Relaxed structures: amorphous SiO2/HfO2 with an oxide layer of 75% Be and 25% La

Each slab has the added oxide between SiO2 below and HfO2 above. Learned potentials melted, quenched and relaxed it. DFT then relaxed only its middle, for up to 12 steps.

A slab (Be6Hf24La2O105Si24), relaxed in r2SCAN:
161
Lattice="10.5 0 0 0 10.5 0 0 0 28" pbc="T T F"
O 8.34 2.939 5.109
O 9.342 5.638 5.348
O 2.795 9.296 5.539
O 4.373 0.968 5.697
O 0.444 3.66 5.707
O 0.24 7.899 5.673
Si 9.357 4.074 5.795
O 2.63 5.498 5.814
O 7.881 7.636 6.069
O 5.598 9.187 6.119
O 5.832 3.13 6.237
Si 9.432 7.019 6.216
Si 4.148 9.952 6.245
O 2.979 3.093 6.314
Si 1.805 4.212 6.439
O 5.072 6.774 6.407
Si 1.552 8.604 6.412
Si 4.413 2.364 6.545
Si 7.42 2.819 6.517
Si 6.339 7.835 6.684
Si 3.541 6.37 6.862
O 8.438 3.956 7.193
O 2.469 7.542 7.277
O 0.802 9.751 7.276
O 7.462 1.465 7.45
O 9.897 6.681 7.756
O 3.784 10.035 7.837
O 1.189 4.68 7.896
O 4.423 2.023 8.134
O 3.766 5.393 8.136
O 6.7 7.83 8.261
Si 0.62 0.262 8.515
O 9.77 1.144 8.501
O 1.883 1.278 8.515
Si 3.447 0.871 8.698
Si 0.252 5.694 8.757
Si 8.202 1.289 8.905
O 9.583 4.818 9.575
O 7.819 2.64 9.745
Si 4.189 5.57 9.728
O 5.79 5.91 9.743
Si 6.628 7.283 9.75
O 0.575 9.945 9.935
O 0.89 6.447 10.03
O 7.806 0.292 10.14
O 3.966 0.607 10.223
O 8.119 6.896 10.241
O 3.429 6.923 10.275
Si 8.672 5.469 10.724
O 5.966 8.384 10.705
O 4.047 4.358 10.758
Si 7.647 1.683 11.068
O 1.292 4.194 11.41
Si 0.857 5.718 11.507
Si 1.022 10.03 11.506
Si 4.697 0.866 11.644
O 6.106 1.771 11.568
O 2.323 9.041 11.589
Si 2.946 7.563 11.686
O 7.635 4.766 11.758
O 1.377 1.041 11.903
O 9.761 5.789 12.039
O 8.81 2.086 12.056
Si 5.585 8.495 12.277
O 1.832 6.611 12.423
O 5.129 10.041 12.447
O 3.865 1.921 12.516
Hf 1.959 2.812 12.616
La 5.34 3.935 12.641
O 4.271 7.58 12.625
O 10.418 9.468 12.59
Be 8.438 5.272 13.008
O 6.781 7.858 13.126
O 8.199 0.107 13.668
O 0.286 2.993 13.749
O 3.154 3.933 13.868
Si 9.566 9.799 13.946
Hf 8.895 1.962 14.014
O 7.272 3.013 14.203
O 7.918 5.52 14.393
O 9.237 8.405 14.757
O 10.323 0.398 14.944
Hf 7.445 7.47 14.938
Be 0.222 3.734 15.049
Be 3.869 4.331 15.129
O 5.4 4.689 15.134
Be 7.066 4.212 15.197
O 0.745 5.001 15.643
O 6.005 8.684 15.61
O 9.695 2.997 15.989
Be 2.037 5.723 16.03
O 3.219 4.77 16.483
O 1.942 7.108 16.61
O 6.959 6.539 16.742
O 7.27 3.904 16.779
La 0.145 8.576 16.888
Si 5.25 8.652 17.037
Hf 10.239 1.402 17.137
O 4.212 9.914 17.142
O 8.861 10.405 17.058
Hf 5.359 5.235 17.197
O 4.517 7.165 17.237
O 9.503 6.574 17.276
O 1.286 0.24 17.415
Hf 10.398 4.742 17.521
O 4.797 3.241 17.703
O 1.036 2.917 17.846
Be 4.994 1.835 18.228
O 6.477 8.767 18.177
Hf 2.839 3.596 18.493
Hf 7.918 6.764 18.518
Hf 2.769 6.981 18.508
O 6.425 1.433 18.583
Hf 7.375 3.343 18.647
O 1.444 5.281 18.586
Hf 2.808 10.138 18.595
Hf 7.725 10.286 18.634
O 1.499 8.543 18.758
O 9.049 1.749 18.875
O 6.514 5.188 18.921
O 3.655 1.56 19.023
O 9.009 4.838 19.02
O 3.921 5.24 19.06
O 8.932 8.575 19.059
O 3.945 8.553 19.218
O 2.669 3.346 20.727
O 7.921 3.345 20.718
O 2.671 6.845 20.729
O 7.922 6.845 20.718
O 2.669 10.347 20.728
O 7.92 10.346 20.718
O 5.195 3.341 20.923
O 10.448 3.342 20.918
O 5.196 6.84 20.921
O 10.449 6.843 20.916
O 5.195 10.341 20.923
O 10.447 10.341 20.919
Hf 4.082 1.592 21.215
Hf 9.334 1.592 21.203
Hf 4.082 5.091 21.214
Hf 9.334 5.092 21.202
Hf 4.084 8.591 21.213
Hf 9.335 8.591 21.202
Hf 1.417 3.341 22.31
Hf 6.671 3.34 22.305
Hf 1.417 6.841 22.31
Hf 6.671 6.84 22.304
Hf 1.417 10.34 22.311
Hf 6.671 10.34 22.305
O 0.271 1.591 22.731
O 2.712 1.595 22.687
O 5.525 1.59 22.736
O 7.964 1.594 22.675
O 0.27 5.092 22.732
O 2.711 5.091 22.686
O 5.524 5.091 22.735
O 7.964 5.093 22.673
O 0.27 8.59 22.733
O 2.712 8.593 22.684
O 5.524 8.59 22.736
O 7.963 8.593 22.672

A slab (Be6Hf24La2O105Si24), relaxed in r2SCAN:
161
Lattice="10.5 0 0 0 10.5 0 0 0 28" pbc="T T F"
O 6.88 1.986 5.299
O 9.453 3.037 5.289
O 0.9 5.006 5.393
O 8.8 5.603 5.514
O 7.811 8.13 5.534
O 8.746 0.333 5.672
O 3.539 5.602 5.691
O 6.226 5.941 5.793
Si 8.409 1.913 5.875
Si 9.922 4.499 5.909
O 1.839 7.519 5.903
O 4.389 0.881 5.952
O 4.967 3.49 5.998
Si 7.684 6.596 6.136
Si 5.539 1.998 6.222
Si 2.026 5.938 6.156
O 10.185 8.838 6.222
O 2.057 10.131 6.204
Si 4.941 5.082 6.309
Si 8.664 9.329 6.283
Si 1.22 8.806 6.646
Si 3.386 0.126 6.993
O 8.416 2.32 7.446
O 10.035 4.465 7.538
O 3.985 9.291 7.679
O 5.978 1.661 7.768
O 1.813 5.718 7.757
O 7.998 6.759 7.75
O 8.048 9.364 7.803
O 4.933 5.23 7.912
O 3.024 1.074 8.237
O 1.68 3.224 8.335
O 1.264 8.725 8.267
Si 0.859 4.606 8.452
O 5.887 7.891 8.461
Si 7.259 2.281 8.562
Si 7.469 8.053 8.602
Si 4.512 8.521 8.98
Si 2.835 2.407 9.119
O 6.741 3.712 9.174
Si 5.275 4.452 9.282
O 10.315 0.275 9.409
O 4.145 3.302 9.408
Si 0.711 9.41 9.575
O 7.812 1.347 9.745
O 3.65 7.387 9.787
O 0.401 4.741 9.969
O 4.944 9.666 10.11
O 7.795 8.135 10.169
Si 9.204 0.935 10.434
O 10.366 8.305 10.367
O 2.059 9.724 10.381
O 2.515 1.86 10.63
O 5.219 5.48 10.554
Be 10.027 4.039 10.956
O 9.864 2.303 11.092
Si 4.229 6.654 11.157
Si 8.992 8.589 11.156
Si 2.332 0.421 11.388
O 8.903 10.195 11.479
Si 4.917 9.548 11.732
O 9.347 4.883 12.05
O 4.89 7.922 11.997
O 3.23 5.874 12.19
O 3.64 10.468 12.23
Be 0.268 1.942 12.333
O 1.161 0.726 12.415
O 9.013 7.622 12.432
O 6.092 10.287 12.573
O 7.542 2.063 12.868
Si 9.757 6.23 12.853
O 0.843 6.464 12.98
Si 6.468 1.079 13.515
O 0.397 2.915 13.45
Si 2.324 6.134 13.568
La 2.658 2.436 13.927
O 5.207 1.99 14.106
La 8.783 3.453 14.143
O 9.144 5.912 14.324
O 2.962 7.405 14.299
O 2.244 4.853 14.631
O 7.168 0.478 14.899
O 1.96 0.823 15.124
O 6.617 4.208 15.095
Be 5.703 3.004 15.173
Be 8.355 6.797 15.236
O 7.619 8.145 15.193
Be 7.86 9.656 15.293
Be 3.498 7.61 15.65
O 3.424 8.909 16.532
O 2.941 2.899 16.587
O 5.597 2.644 16.735
O 0.395 2.944 16.738
O 8.211 6.184 16.689
O 3.033 6.439 16.714
O 8.446 9.979 16.707
O 8.173 2.767 16.753
Hf 1.598 1.219 16.932
Hf 1.781 4.629 16.853
O 5.706 6.32 16.944
O 0.488 6.362 16.869
O 5.905 9.74 17.013
O 0.705 9.765 17.041
Hf 6.901 4.538 17.093
Hf 7.018 1.024 17.191
Hf 6.937 7.965 17.192
Hf 1.678 8.011 17.35
O 3.17 0.886 18.2
Hf 4.23 2.734 18.276
Hf 9.55 2.838 18.334
Hf 4.319 9.666 18.292
O 3.095 4.553 18.431
Hf 9.572 6.229 18.352
Hf 4.267 6.273 18.399
Hf 9.626 9.844 18.365
O 8.414 8.037 18.503
O 8.364 4.548 18.577
O 8.372 1.048 18.662
O 5.6 4.439 18.739
O 0.414 4.557 18.743
O 0.369 1.126 18.764
O 5.632 1.09 18.79
O 3.049 7.999 18.835
O 5.611 7.994 18.841
O 0.342 8.007 18.878
O 4.473 2.778 20.478
O 9.722 2.773 20.469
O 4.473 6.278 20.477
O 9.721 6.276 20.47
O 4.474 9.78 20.477
O 9.723 9.778 20.474
O 1.753 2.779 20.665
O 7.002 2.78 20.671
O 1.752 6.277 20.669
O 7.002 6.281 20.677
O 1.754 9.777 20.668
O 7.003 9.782 20.672
Hf 0.638 1.027 20.951
Hf 5.888 1.03 20.961
Hf 0.64 4.526 20.951
Hf 5.89 4.53 20.962
Hf 0.64 8.027 20.953
Hf 5.891 8.031 20.96
Hf 3.224 2.777 22.06
Hf 8.478 2.777 22.058
Hf 3.226 6.276 22.061
Hf 8.48 6.278 22.061
Hf 3.226 9.777 22.06
Hf 8.477 9.78 22.06
O 4.523 1.027 22.437
O 9.775 1.028 22.43
O 4.524 4.529 22.436
O 9.776 4.526 22.426
O 4.524 8.027 22.433
O 9.776 8.023 22.429
O 2.081 1.03 22.476
O 7.332 1.031 22.485
O 2.081 4.527 22.482
O 7.334 4.528 22.487
O 2.082 8.028 22.483
O 7.334 8.034 22.487

A slab (Be6Hf24La2O105Si24), relaxed in r2SCAN:
161
Lattice="10.5 0 0 0 10.5 0 0 0 29" pbc="T T F"
O 8.882 0.385 5.435
O 0.942 1.291 5.528
O 6.196 0.616 5.747
O 3.593 0.827 5.662
O 0.524 9.231 5.657
O 0.556 6.672 5.889
Si 10.387 0.167 6.015
O 7.774 2.646 6.228
O 2.601 3.229 6.17
Si 7.65 1.052 6.281
Si 2.325 1.642 6.271
O 9.667 4.363 6.386
O 2.803 8.039 6.394
Si 1.197 8.036 6.51
Si 4.857 0.524 6.646
O 5.389 7.23 6.577
O 7.023 5.058 6.651
Si 8.195 3.984 7.007
O 4.294 5.002 6.982
Si 0.125 5.529 6.956
Si 5.708 5.776 7.239
Si 4.173 8.086 7.254
O 4.696 9.592 7.347
Si 2.924 4.26 7.385
O 10.269 0.291 7.625
O 1.544 5.079 7.616
O 7.701 0.554 7.833
O 2.305 1.253 7.874
O 4.858 1.587 7.904
O 9.619 6.216 8.05
O 0.794 8.129 8.107
O 8.791 8.791 8.53
Si 8.999 10.402 8.535
O 8.339 3.732 8.604
O 3.883 7.493 8.748
Si 3.509 1.893 8.781
O 3.242 3.494 8.79
O 5.988 5.991 8.826
Si 9.894 7.629 8.786
Si 4.978 6.848 9.807
O 9.276 0.535 9.989
O 3.396 1.165 10.183
Si 8.702 3.822 10.224
O 9.999 7.43 10.374
O 5.361 8.302 10.373
O 6.853 0.009 10.489
O 7.711 2.631 10.744
La 1.836 10.17 10.68
O 10.207 3.357 10.806
O 8.449 5.361 10.766
Si 8.018 1.042 10.975
O 4.636 5.812 10.992
Si 6.406 9.139 11.235
Si 8.747 6.888 11.319
O 7.603 8.035 11.28
O 0.635 1.018 12.024
Si 0.409 2.61 12.134
O 2.785 8.757 12.091
O 8.331 0.805 12.494
O 1.886 3.154 12.563
Si 4.961 5.47 12.588
O 5.641 9.644 12.563
O 9.271 7.041 12.806
O 4.199 4.077 13.004
O 6.496 5.269 12.965
O 3.903 1.277 13.152
O 4.406 6.841 13.301
Si 3.261 2.822 13.411
O 9.851 2.926 13.396
Si 3.298 8.02 13.418
Be 8.901 1.554 13.634
Si 4.868 0.027 13.681
Be 7.284 4.631 14.108
Si 8.803 6.838 14.348
O 2.107 7.382 14.261
Be 10.051 4.266 14.356
O 8.8 5.181 14.363
O 3.905 9.309 14.41
O 5.937 0.595 14.709
O 8.867 0.883 15.02
O 2.914 2.783 15.01
O 7.402 7.335 14.972
O 6.983 3.611 15.171
O 0.767 4.793 15.179
O 9.967 7.586 15.16
La 0.907 0.015 15.475
Be 1.448 3.458 15.834
Hf 1.119 6.744 15.844
Be 9.416 1.983 15.947
O 0.381 2.286 15.859
Hf 7.07 0.432 16.324
O 1.786 8.78 16.516
O 5.778 9.382 16.777
Hf 7.069 7.578 16.947
Hf 3.881 8.61 16.855
O 2.839 0.577 16.977
Hf 3.873 2.448 16.973
O 8.308 9.284 16.953
O 8.375 2.143 17.058
Hf 6.846 3.758 17.085
O 2.788 6.661 17.086
O 5.825 1.837 17.176
O 2.236 3.705 17.213
O 4.893 4.307 17.152
O 7.864 5.606 17.186
O 5.155 6.988 17.197
Be 4.168 5.714 17.58
O 0.007 0.312 17.848
O 0.048 6.987 17.765
O 10.303 3.851 18.297
Hf 9.32 5.551 18.696
Hf 9.396 9.178 18.71
Hf 9.479 2.037 18.813
O 3.503 8.981 18.775
Hf 1.968 0.259 18.853
O 3.482 2.154 18.945
O 8.013 7.494 18.945
O 3.491 5.536 19.046
Hf 1.901 7.187 18.994
Hf 1.787 3.819 19.141
O 7.857 3.765 19.075
O 8.181 0.325 19.172
O 0.909 8.996 19.359
O 0.956 1.945 19.508
O 0.915 5.606 19.671
O 5.436 0.309 20.256
O 5.423 3.815 20.304
O 5.445 7.326 20.268
O 8.839 5.618 20.691
O 8.895 9.018 20.74
O 2.934 0.25 20.774
Hf 4.476 2.069 20.811
O 8.885 2.135 20.762
Hf 4.483 5.563 20.837
O 2.946 7.386 20.829
Hf 4.471 9.066 20.815
O 2.964 3.79 20.881
Hf 7.373 0.323 21.107
Hf 7.373 3.822 21.104
Hf 7.372 7.325 21.103
O 6.482 2.072 21.729
O 6.484 5.573 21.721
O 6.482 9.073 21.73
O 0.456 0.317 21.771
O 0.458 3.813 21.76
O 0.457 7.318 21.763
Hf 9.894 2.071 22.476
Hf 9.896 5.571 22.463
Hf 9.895 9.071 22.472
O 3.535 2.069 22.649
O 3.537 5.573 22.648
Hf 2.209 0.316 22.702
Hf 2.208 3.818 22.696
Hf 2.209 7.319 22.698
O 3.539 9.071 22.66
O 8.678 0.317 22.829
O 8.68 3.82 22.823
O 8.678 7.315 22.819
O 1.169 2.071 23.545
O 1.169 5.566 23.536
O 1.168 9.065 23.543

A slab (Be6Hf24La2O105Si24), relaxed in r2SCAN:
161
Lattice="10.5 0 0 0 10.5 0 0 0 28" pbc="T T F"
O 8.595 2.858 5.124
O 0.786 3.398 5.3
O 10.207 0.818 5.388
O 5.875 2.416 5.445
O 2.65 5.409 5.463
O 3.262 2.797 5.599
Si 10.053 2.413 5.726
O 3.583 8.041 5.672
O 1.741 9.798 5.664
O 4.184 0.282 5.884
Si 7.246 3.088 6.025
Si 2.167 3.931 6.004
Si 4.482 1.883 6.129
O 9.866 8.601 6.082
O 5.073 6.066 6.236
Si 0.245 10.005 6.198
O 7.181 4.684 6.308
Si 3.532 6.531 6.276
O 7.477 7.368 6.274
Si 3.209 9.513 6.26
Si 6.567 6.095 6.811
Si 8.673 8.107 7.106
O 10.048 2.59 7.336
O 7.49 2.323 7.434
O 2.063 4.099 7.638
O 4.572 2.184 7.719
O 2.935 6.519 7.797
O 0.291 10.341 7.789
O 3.147 9.309 7.862
O 8.343 9.506 7.901
Si 8.811 2.454 8.356
O 6.499 6.269 8.432
O 8.938 7.068 8.376
Si 2.335 5.307 8.709
Si 9.527 10.202 8.798
O 8.928 1.124 9.194
Si 4.292 1.688 9.2
O 4.712 0.127 9.339
O 2.665 1.86 9.384
O 8.861 3.672 9.38
Si 7.69 6.726 9.434
Si 3.589 9.474 9.4
O 1.114 5.953 9.507
O 3.458 4.787 9.793
O 4.262 8.178 10.056
O 9.744 9.613 10.31
O 6.929 7.809 10.418
O 2.355 10.001 10.356
O 5.068 2.313 10.452
O 8.262 5.764 10.6
Si 2.048 1.088 10.655
Si 9.073 4.369 10.81
O 0.48 1.326 10.967
Si 0.915 5.986 11.142
Si 5.398 7.75 11.142
O 0.071 4.582 11.342
Si 3.764 5.123 11.383
Si 9.843 0.295 11.47
O 5 6.206 11.497
O 0.006 7.187 11.588
O 8.351 0.902 11.676
O 2.842 1.66 11.948
O 2.364 5.812 11.877
O 8.408 3.572 12.023
Si 4.738 2.265 12.074
O 4.136 3.815 12.276
O 5.601 8.717 12.396
Si 7.808 2.167 12.566
La 8.696 7.997 12.649
O 6.263 2.467 12.659
O 10.239 10.096 12.883
O 4.657 0.746 12.992
Be 3.13 0.597 13.062
Be 5.226 9.779 13.455
O 2.273 10.086 13.673
O 8.5 1.957 13.979
O 0.627 7.974 14.083
Si 0.848 9.534 14.078
O 8.937 6.583 14.387
Be 10.478 6.794 14.752
O 8.251 9.157 14.777
O 5.271 9.542 14.986
La 9.098 4.167 15.056
O 6.396 6.992 15.169
Be 7.906 7.58 15.362
Hf 8.755 0.515 15.451
O 0.578 5.594 15.466
O 0.324 10.117 15.51
Be 5.433 8.112 15.612
Be 5.453 0.372 15.784
O 10.139 2.176 15.803
O 6.832 1.19 15.881
O 4.352 1.192 16.548
O 7.287 4.188 16.627
O 8.053 7.222 16.887
O 4.913 7.582 17.017
Hf 6.318 6.012 17.102
O 4.836 4.347 17.153
Hf 5.926 2.533 17.273
O 9.817 4.262 17.298
O 0.091 7.702 17.292
O 9.196 0.386 17.445
Hf 0.74 5.766 17.461
Hf 0.475 2.427 17.578
Hf 0.7 9.627 17.561
O 1.862 3.861 17.729
O 2.617 9.136 17.818
O 1.727 0.949 18.036
O 5.979 0.651 18.259
Hf 3.839 0.513 18.439
O 2.446 6.211 18.394
Hf 3.57 4.394 18.694
Hf 8.83 7.649 18.7
Hf 3.801 7.716 18.683
O 7.305 2.623 18.783
Hf 8.515 4.214 18.829
O 7.451 5.908 18.843
Hf 7.831 0.47 18.981
O 4.391 2.497 19.021
O 7.515 9.085 19.026
O 10.056 5.897 19.216
O 4.845 5.955 19.208
O 9.946 2.537 19.257
O 10.204 9.291 19.259
O 4.653 9.399 19.329
O 3.578 0.663 20.878
O 8.829 0.669 20.872
O 3.575 4.167 20.876
O 8.823 4.168 20.873
O 3.577 7.667 20.879
O 8.826 7.66 20.876
O 0.854 0.662 21.074
O 6.106 0.663 21.065
O 0.852 4.163 21.079
O 6.102 4.163 21.066
O 0.854 7.657 21.077
O 6.104 7.664 21.067
Hf 4.988 2.412 21.357
Hf 10.239 2.412 21.36
Hf 4.987 5.913 21.356
Hf 10.238 5.91 21.366
Hf 4.987 9.413 21.36
Hf 10.241 9.41 21.359
Hf 2.325 0.66 22.464
Hf 7.575 0.663 22.456
Hf 2.326 4.161 22.465
Hf 7.572 4.162 22.457
Hf 2.325 7.659 22.466
Hf 7.573 7.662 22.458
O 3.618 2.412 22.83
O 8.866 2.415 22.828
O 3.621 5.913 22.832
O 8.867 5.912 22.837
O 3.619 9.415 22.835
O 8.867 9.416 22.826
O 1.177 2.411 22.89
O 6.425 2.413 22.883
O 1.179 5.91 22.896
O 6.426 5.913 22.881
O 1.177 9.409 22.889
O 6.426 9.413 22.884

A slab (Be6Hf24La2O105Si24), relaxed in r2SCAN:
161
Lattice="10.5 0 0 0 10.5 0 0 0 28" pbc="T T F"
O 8.186 3.61 5.241
O 2.804 2.815 5.26
O 5.684 2.677 5.407
O 4.209 0.537 5.471
O 9.304 6.249 5.498
O 7.726 0.898 5.625
O 0.268 4.088 5.581
O 0.856 7.983 5.683
Si 4.201 2.12 5.833
Si 7.235 2.443 5.916
Si 9.264 4.665 5.914
O 8.827 8.846 5.924
O 6.186 9.282 5.904
O 3.549 8.567 5.991
Si 1.425 3.113 6.152
Si 9.853 7.605 6.234
Si 4.667 9.713 6.292
Si 7.643 9.903 6.317
O 0.707 1.694 6.545
Si 2.077 8.446 6.666
O 1.689 9.894 7.271
O 4.124 2.274 7.439
O 7.365 2.613 7.538
O 1.978 3.761 7.537
O 8.797 4.752 7.469
Si 0.971 0.713 7.828
O 2.145 7.383 7.899
O 10.065 7.369 7.86
O 4.688 10.034 7.88
O 7.71 10.076 7.927
Si 2.926 2.761 8.406
Si 7.881 3.848 8.456
O 10.11 0.345 8.591
O 1.993 1.491 8.836
Si 0.854 7.152 8.863
Si 8.673 10.383 9.144
O 6.714 4.603 9.201
Si 4.69 10.188 9.482
O 8.991 3.36 9.567
O 3.56 3.65 9.571
O 0.853 5.797 9.783
O 6.876 7.07 9.856
O 8.036 1.047 10.049
O 0.641 8.322 10.01
O 8.595 9.044 10.046
O 5.973 9.439 10.021
O 4.836 1.192 10.133
O 3.372 9.547 10.225
Si 6.715 5.601 10.493
Si 7.136 8.491 10.522
Si 9.032 2.176 10.659
O 10.419 1.51 11.037
Si 4.006 4.342 10.96
O 5.206 5.391 11.006
Si 1.233 5.535 11.371
O 2.783 5.219 11.458
O 7.825 5.425 11.614
Si 0.376 8.397 11.611
Si 4.741 1.556 11.727
Si 3.001 9.687 11.805
O 4.377 3.1 11.934
O 8.25 2.675 12.023
O 1.309 9.773 11.994
O 7.064 8.551 12.136
Be 0.59 0.887 12.222
O 0.524 4.308 12.179
O 0.941 6.962 12.158
O 3.544 0.625 12.332
O 9.55 8.587 12.486
O 6.053 1.226 12.623
O 3.534 8.519 12.732
O 8.435 0.299 13.049
Si 7.547 1.655 13.118
Be 1.319 3.214 13.054
Si 8.166 9.191 13.151
O 0.96 1.746 13.392
La 8.793 4.693 13.458
Be 2.776 7.666 13.805
O 3.023 6.218 14.003
O 2.365 3.466 14.148
O 7.645 2.512 14.445
O 7.367 9.026 14.572
O 7.139 4.977 14.95
O 2.455 8.557 15.052
O 9.712 8.581 15.164
La 4.859 9.121 15.177
O 0.35 5.02 15.311
Hf 2.391 5.083 15.35
Hf 1.929 1.833 15.376
O 0.51 0.395 15.659
O 3.587 0.834 15.656
Be 7.24 3.517 15.652
Be 8.463 9.25 15.682
Be 6.913 6.192 15.839
O 5.6 7.011 16.11
Hf 0.815 8.857 16.149
O 3.194 3.384 16.594
O 6.123 3.069 16.707
O 8.263 6.526 16.659
O 8.582 3.602 16.76
O 3.012 6.314 16.873
O 8.374 10.264 16.87
Hf 9.845 5.214 17.044
O 5.599 10.301 16.976
Hf 4.791 1.663 17.215
O 0.983 2.31 17.269
O 0.393 7.142 17.308
Hf 10.12 0.791 17.522
Hf 4.782 6.641 17.955
O 0.66 9.771 17.968
O 0.907 4.848 18.314
Hf 7.373 3.314 18.415
O 6.261 5.319 18.405
Hf 2.322 3.366 18.453
O 6.158 8.168 18.472
Hf 7.074 10.101 18.467
Hf 1.894 6.69 18.557
Hf 7.737 6.899 18.583
O 6.289 1.534 18.697
O 3.566 1.8 18.816
O 3.455 7.993 18.798
O 8.85 1.651 18.898
O 8.784 5.074 18.948
O 3.446 5.113 18.987
O 8.616 8.64 19.006
O 2.242 3.288 20.607
O 7.493 3.296 20.61
O 2.248 6.794 20.606
O 7.496 6.792 20.611
O 2.246 10.299 20.61
O 7.497 10.292 20.61
O 4.771 3.291 20.804
O 10.021 3.293 20.806
O 4.774 6.794 20.807
O 10.024 6.792 20.8
O 4.775 10.293 20.801
O 10.023 10.292 20.808
Hf 3.656 1.541 21.094
Hf 8.909 1.542 21.094
Hf 3.66 5.042 21.09
Hf 8.907 5.043 21.094
Hf 3.661 8.544 21.092
Hf 8.909 8.541 21.094
Hf 0.994 3.291 22.193
Hf 6.242 3.291 22.194
Hf 0.995 6.791 22.189
Hf 6.246 6.792 22.197
Hf 0.995 10.292 22.195
Hf 6.244 10.292 22.194
O 2.288 1.544 22.57
O 5.095 1.541 22.62
O 7.536 1.545 22.565
O 10.346 1.543 22.621
O 2.289 5.041 22.56
O 5.097 5.042 22.618
O 7.539 5.044 22.569
O 10.348 5.045 22.619
O 2.289 8.544 22.561
O 5.098 8.546 22.622
O 7.54 8.542 22.567
O 10.348 8.539 22.62

A slab (Be6Hf24La2O105Si24), relaxed in r2SCAN:
161
Lattice="10.5 0 0 0 10.5 0 0 0 28" pbc="T T F"
O 7.322 1.73 5.269
O 6.641 9.567 5.349
O 9.236 10.458 5.378
O 7.495 7.1 5.535
O 0.609 8.67 5.494
O 7.77 4.581 5.587
O 1.306 0.767 5.737
Si 7.697 0.242 5.821
O 10.034 6.24 5.8
O 4.83 7.526 5.937
O 2.22 6.694 5.994
Si 0.179 10.134 6.032
Si 6.352 8.117 6.081
O 3.028 2.708 6.208
Si 7.357 3.101 6.176
Si 8.454 5.959 6.177
O 4.219 4.967 6.297
Si 0.727 7.261 6.295
Si 3.73 6.478 6.561
O 5.844 3.1 6.793
Si 1.938 1.7 6.91
Si 4.263 3.494 6.964
O 8.655 2.882 7.104
O 7.672 0.173 7.455
O 0.671 2.4 7.71
O 6.643 8.289 7.664
O 0.143 10.117 7.662
O 8.443 6.073 7.81
O 0.541 7.594 7.895
O 2.887 0.908 7.996
O 3.634 6.554 8.159
Si 9.725 2.888 8.292
Si 7.491 9.409 8.464
O 3.903 3.24 8.556
Si 0.024 8.908 8.743
O 10.012 4.357 8.926
O 8.912 8.853 8.97
Si 8.919 5.495 9.24
Si 3.535 1.788 9.277
O 5.208 5.24 9.494
Si 3.766 5.934 9.561
O 9.508 2.01 9.667
O 6.734 9.915 9.829
O 2.473 5.039 9.882
O 4.528 0.707 9.956
O 7.655 4.753 9.967
O 9.565 6.526 10.245
O 0.771 8.94 10.192
O 3.913 7.216 10.512
O 2.777 2.455 10.604
Si 6.229 4.902 10.671
Si 5.624 10.431 10.908
Si 2.147 3.928 10.991
Si 10.044 2.447 11.156
O 0.583 3.711 11.2
O 5.644 3.773 11.578
O 6.219 6.405 11.588
Be 9.478 6.546 11.712
Si 0.878 8.426 11.748
O 5.226 9.004 11.739
O 0.367 1.221 11.816
Si 4.881 7.437 11.751
O 8.801 2.948 12.025
O 1.717 7.042 11.957
O 5.9 0.826 12.211
O 9.92 7.934 12.348
O 2.789 4.587 12.372
O 8.545 5.583 12.558
Be 7.334 6.553 12.716
O 1.499 9.613 12.657
Si 2.613 6.15 12.998
O 4.116 6.826 13.033
Si 1.192 0.667 13.107
Si 8.605 4.033 13.224
La 4.65 2.742 13.325
O 7.504 7.866 13.352
Be 8.955 8.287 13.53
O 2.481 1.413 13.766
O 7.143 3.737 13.847
La 6.405 9.852 14.24
O 9.757 4.015 14.299
O 0.22 0.783 14.402
O 2.015 6.039 14.432
O 8.06 1.099 14.734
O 9.298 9.167 14.698
Be 9.315 0.247 14.772
O 5.4 1.387 15.145
O 4.714 8.786 15.176
Hf 7.071 2.645 15.571
O 5.397 3.992 15.741
Be 9.898 3.603 15.754
Be 2.038 6.572 15.82
Hf 1.584 1.355 15.988
O 0.599 2.917 16.313
O 8.588 3.478 16.622
O 0.881 7.23 16.585
O 3.139 2.646 16.724
Hf 9.703 8.566 16.691
O 3.262 6.586 16.797
O 0.587 10.208 16.776
O 8.531 7.011 16.908
O 3.097 10.42 16.943
Hf 4.323 8.527 17.019
O 8.334 9.986 16.979
Hf 4.66 1.292 17.162
Hf 4.909 5.255 17.188
O 5.729 7.114 17.527
O 6.603 1.978 17.563
O 5.58 9.983 17.703
O 6.582 4.797 18.216
O 1.384 4.934 18.442
O 1.407 1.507 18.515
Hf 7.988 3.345 18.534
Hf 7.569 6.631 18.534
Hf 1.525 6.856 18.479
Hf 1.54 10.063 18.545
Hf 2.398 3.236 18.591
Hf 7.418 10.397 18.603
O 2.906 8.447 18.728
O 0.094 8.475 18.691
O 3.977 4.697 18.822
O 8.752 1.487 18.998
O 4.088 1.743 18.971
O 9.001 5.061 18.97
O 7.747 8.525 19.164
O 0.499 3.248 20.507
O 5.748 3.253 20.5
O 5.749 6.75 20.498
O 0.501 6.754 20.506
O 0.501 10.25 20.51
O 5.75 10.251 20.5
O 3.218 3.251 20.692
O 8.473 3.253 20.7
O 3.223 6.752 20.7
O 8.471 6.754 20.694
O 3.222 10.254 20.693
O 8.475 10.251 20.7
Hf 4.338 1.503 20.979
Hf 9.59 1.502 20.992
Hf 4.336 5.001 20.981
Hf 9.586 5.005 20.985
Hf 4.339 8.503 20.979
Hf 9.591 8.502 20.99
Hf 1.752 3.25 22.089
Hf 6.999 3.251 22.086
Hf 1.752 6.751 22.09
Hf 6.999 6.751 22.085
Hf 7.002 10.25 22.086
Hf 1.757 10.251 22.091
O 0.458 1.503 22.467
O 2.902 1.502 22.509
O 5.706 1.504 22.453
O 8.147 1.501 22.512
O 0.454 5.006 22.458
O 2.897 4.998 22.51
O 5.702 5.002 22.457
O 8.145 5.004 22.509
O 0.46 8.501 22.465
O 2.903 8.505 22.509
O 5.707 8.503 22.454
O 8.148 8.499 22.513
